Relaxed structures from a DFT study of CH2CHCH2 adsorbed on Mo(110)

They can include metastable forms and reference structures, such as a clean host or a free molecule. Learned potentials proposed many of the starting structures, and made any amorphous part.

A slab (C3H5Mo64), relaxed in rev-vdW-DF2 with the first 32 atoms held:
72
Lattice="10.9074 0 0 -3.6358 10.2836 0 0 0 22.5" pbc="T T F"
Mo 0 0 6
Mo 2.727 0 6
Mo 5.454 0 6
Mo 8.181 0 6
Mo -0.909 2.571 6
Mo 1.818 2.571 6
Mo 4.545 2.571 6
Mo 7.272 2.571 6
Mo -1.818 5.142 6
Mo 0.909 5.142 6
Mo 3.636 5.142 6
Mo 6.363 5.142 6
Mo -2.727 7.713 6
Mo 0 7.713 6
Mo 2.727 7.713 6
Mo 5.454 7.713 6
Mo 0.909 1.285 8.226
Mo 3.636 1.285 8.226
Mo 6.363 1.285 8.226
Mo 9.089 1.285 8.226
Mo 0 3.856 8.226
Mo 2.727 3.856 8.226
Mo 5.454 3.856 8.226
Mo 8.181 3.856 8.226
Mo -0.909 6.427 8.226
Mo 1.818 6.427 8.226
Mo 4.545 6.427 8.226
Mo 7.272 6.427 8.226
Mo -1.818 8.998 8.226
Mo 0.909 8.998 8.226
Mo 3.636 8.998 8.226
Mo 6.363 8.998 8.226
Mo 8.197 0.007 10.45
Mo 0.005 -0.001 10.468
Mo 2.723 0.004 10.452
Mo -0.909 2.571 10.472
Mo 1.817 2.572 10.467
Mo 4.545 2.57 10.459
Mo 7.268 2.567 10.463
Mo -1.813 5.143 10.461
Mo 0.907 5.126 10.45
Mo 3.634 5.133 10.466
Mo 6.36 5.141 10.454
Mo -2.723 7.719 10.457
Mo 0.008 7.709 10.47
Mo 2.728 7.699 10.459
Mo 5.446 7.72 10.473
Mo 1.824 10.277 10.47
Mo 0.908 1.277 12.6
Mo 3.632 1.296 12.603
Mo 6.358 1.308 12.601
Mo 9.077 1.292 12.594
Mo 0.017 3.859 12.603
Mo 2.732 3.869 12.608
Mo 5.462 3.865 12.616
Mo 8.189 3.855 12.604
Mo -0.914 6.427 12.594
Mo 1.848 6.446 12.629
Mo 4.659 6.392 12.633
Mo 7.327 6.396 12.598
Mo -1.825 8.986 12.612
Mo 0.839 9.044 12.61
Mo 6.365 8.978 12.621
Mo 3.608 8.994 12.692
C 2.159 8.12 14.356
C 4.645 8.009 14.487
H 2.06 7.003 14.624
H 4.602 6.886 14.687
H 1.266 8.646 14.79
C 3.415 8.71 14.832
H 5.563 8.402 14.965
H 3.407 9.547 15.533

A slab (C3H5Mo64), relaxed in rev-vdW-DF2 with the first 32 atoms held:
72
Lattice="10.9074 0 0 -3.6358 10.2836 0 0 0 22.5" pbc="T T F"
Mo 0 0 6
Mo 2.727 0 6
Mo 5.454 0 6
Mo 8.181 0 6
Mo -0.909 2.571 6
Mo 1.818 2.571 6
Mo 4.545 2.571 6
Mo 7.272 2.571 6
Mo -1.818 5.142 6
Mo 0.909 5.142 6
Mo 3.636 5.142 6
Mo 6.363 5.142 6
Mo -2.727 7.713 6
Mo 0 7.713 6
Mo 2.727 7.713 6
Mo 5.454 7.713 6
Mo 0.909 1.285 8.226
Mo 3.636 1.285 8.226
Mo 6.363 1.285 8.226
Mo 9.089 1.285 8.226
Mo 0 3.856 8.226
Mo 2.727 3.856 8.226
Mo 5.454 3.856 8.226
Mo 8.181 3.856 8.226
Mo -0.909 6.427 8.226
Mo 1.818 6.427 8.226
Mo 4.545 6.427 8.226
Mo 7.272 6.427 8.226
Mo -1.818 8.998 8.226
Mo 0.909 8.998 8.226
Mo 3.636 8.998 8.226
Mo 6.363 8.998 8.226
Mo 5.469 0.02 10.443
Mo -0.013 7.691 10.444
Mo 8.185 -0.001 10.46
Mo 10.904 0.002 10.451
Mo 1.815 2.573 10.453
Mo 4.545 2.569 10.468
Mo 7.28 2.57 10.478
Mo 9.997 2.572 10.465
Mo -1.815 5.133 10.476
Mo 0.91 5.138 10.462
Mo 3.635 5.14 10.453
Mo 6.365 5.14 10.472
Mo -2.725 7.711 10.468
Mo 2.716 7.72 10.47
Mo 5.455 7.714 10.453
Mo -0.893 10.273 10.482
Mo 6.371 1.236 12.616
Mo 0.901 1.29 12.603
Mo 3.578 1.306 12.622
Mo 9.086 1.28 12.604
Mo 0.003 3.864 12.605
Mo 2.729 3.858 12.611
Mo 5.452 3.858 12.591
Mo 8.18 3.859 12.62
Mo -0.855 6.44 12.623
Mo 1.879 6.385 12.598
Mo 4.555 6.419 12.614
Mo 7.268 6.426 12.589
Mo -1.867 9.042 12.616
Mo 3.692 8.957 12.598
Mo 6.357 8.996 12.609
Mo 0.952 8.97 12.683
C -0.522 8.427 14.427
C 4.562 0.214 14.456
H 3.648 0.873 14.675
H -1.455 9.055 14.661
C 0.723 9.094 14.835
H 5.451 0.665 14.94
H -0.645 7.429 14.899
H 1.399 8.611 15.542

A slab (C3H5Mo64), relaxed in rev-vdW-DF2 with the first 32 atoms held:
72
Lattice="10.9074 0 0 -3.6358 10.2836 0 0 0 22.5" pbc="T T F"
Mo 0 0 6
Mo 2.727 0 6
Mo 5.454 0 6
Mo 8.181 0 6
Mo -0.909 2.571 6
Mo 1.818 2.571 6
Mo 4.545 2.571 6
Mo 7.272 2.571 6
Mo -1.818 5.142 6
Mo 0.909 5.142 6
Mo 3.636 5.142 6
Mo 6.363 5.142 6
Mo -2.727 7.713 6
Mo 0 7.713 6
Mo 2.727 7.713 6
Mo 5.454 7.713 6
Mo 0.909 1.285 8.226
Mo 3.636 1.285 8.226
Mo 6.363 1.285 8.226
Mo 9.089 1.285 8.226
Mo 0 3.856 8.226
Mo 2.727 3.856 8.226
Mo 5.454 3.856 8.226
Mo 8.181 3.856 8.226
Mo -0.909 6.427 8.226
Mo 1.818 6.427 8.226
Mo 4.545 6.427 8.226
Mo 7.272 6.427 8.226
Mo -1.818 8.998 8.226
Mo 0.909 8.998 8.226
Mo 3.636 8.998 8.226
Mo 6.363 8.998 8.226
Mo 4.534 2.556 10.437
Mo 6.376 5.161 10.448
Mo 5.456 0.005 10.465
Mo 8.173 0.007 10.468
Mo 1.81 2.565 10.467
Mo 7.261 2.574 10.478
Mo 9.996 2.571 10.456
Mo -1.808 5.136 10.451
Mo 0.913 5.138 10.454
Mo 3.653 5.139 10.477
Mo -2.725 7.708 10.476
Mo 0.004 7.712 10.462
Mo 2.733 7.718 10.461
Mo 5.447 7.724 10.469
Mo -0.925 10.262 10.452
Mo 7.268 10.282 10.467
Mo 0.911 1.294 12.599
Mo 3.665 1.262 12.593
Mo 9.094 1.283 12.609
Mo 8.231 3.847 12.594
Mo -0.007 3.863 12.615
Mo 2.666 3.907 12.618
Mo -0.895 6.429 12.604
Mo 1.814 6.439 12.604
Mo 4.52 6.415 12.647
Mo 7.307 6.413 12.57
Mo -1.825 9.006 12.601
Mo 0.927 8.987 12.605
Mo 3.617 9.02 12.612
Mo 6.357 9.001 12.601
Mo 6.374 1.312 12.656
Mo 5.431 3.86 12.672
C 4.887 2.316 14.463
C 4.269 3.674 14.483
C 5.042 4.909 14.636
H 4.072 1.549 14.661
H 3.164 3.718 14.724
H 4.403 5.8 14.853
H 5.675 2.097 15.204
H 5.944 4.91 15.258

A slab (C3H5Mo64), relaxed in rev-vdW-DF2 with the first 32 atoms held:
72
Lattice="10.9074 0 0 -3.6358 10.2836 0 0 0 22.5" pbc="T T F"
Mo 0 0 6
Mo 2.727 0 6
Mo 5.454 0 6
Mo 8.181 0 6
Mo -0.909 2.571 6
Mo 1.818 2.571 6
Mo 4.545 2.571 6
Mo 7.272 2.571 6
Mo -1.818 5.142 6
Mo 0.909 5.142 6
Mo 3.636 5.142 6
Mo 6.363 5.142 6
Mo -2.727 7.713 6
Mo 0 7.713 6
Mo 2.727 7.713 6
Mo 5.454 7.713 6
Mo 0.909 1.285 8.226
Mo 3.636 1.285 8.226
Mo 6.363 1.285 8.226
Mo 9.089 1.285 8.226
Mo 0 3.856 8.226
Mo 2.727 3.856 8.226
Mo 5.454 3.856 8.226
Mo 8.181 3.856 8.226
Mo -0.909 6.427 8.226
Mo 1.818 6.427 8.226
Mo 4.545 6.427 8.226
Mo 7.272 6.427 8.226
Mo -1.818 8.998 8.226
Mo 0.909 8.998 8.226
Mo 3.636 8.998 8.226
Mo 6.363 8.998 8.226
Mo 8.197 0.023 10.433
Mo 4.546 2.571 10.442
Mo 5.47 7.723 10.45
Mo -0.908 2.574 10.464
Mo 1.822 2.565 10.468
Mo 7.266 2.579 10.467
Mo 0.889 5.131 10.452
Mo 3.634 5.144 10.465
Mo 9.08 5.145 10.465
Mo 6.342 5.159 10.484
Mo -2.721 7.713 10.456
Mo -0.003 7.709 10.467
Mo 2.736 7.707 10.472
Mo -3.626 10.28 10.469
Mo -0.896 10.271 10.472
Mo 1.824 10.279 10.466
Mo 0.895 1.292 12.603
Mo 3.65 1.274 12.611
Mo 6.345 1.328 12.581
Mo 9.094 1.279 12.589
Mo 2.755 3.788 12.569
Mo 8.195 3.846 12.611
Mo -0.032 3.852 12.597
Mo 5.436 3.854 12.601
Mo -0.934 6.431 12.611
Mo 1.774 6.382 12.584
Mo 7.255 6.436 12.599
Mo -1.795 8.989 12.612
Mo 3.634 8.977 12.61
Mo 6.394 8.987 12.585
Mo 0.918 9.031 12.681
Mo 4.473 6.455 12.754
C 3.118 6.447 14.571
C 2.558 8.928 14.563
H 1.997 6.289 14.685
C 3.531 7.836 14.745
H 1.491 8.602 14.754
H 3.605 5.693 15.201
H 2.766 9.826 15.157
H 4.391 8.039 15.389
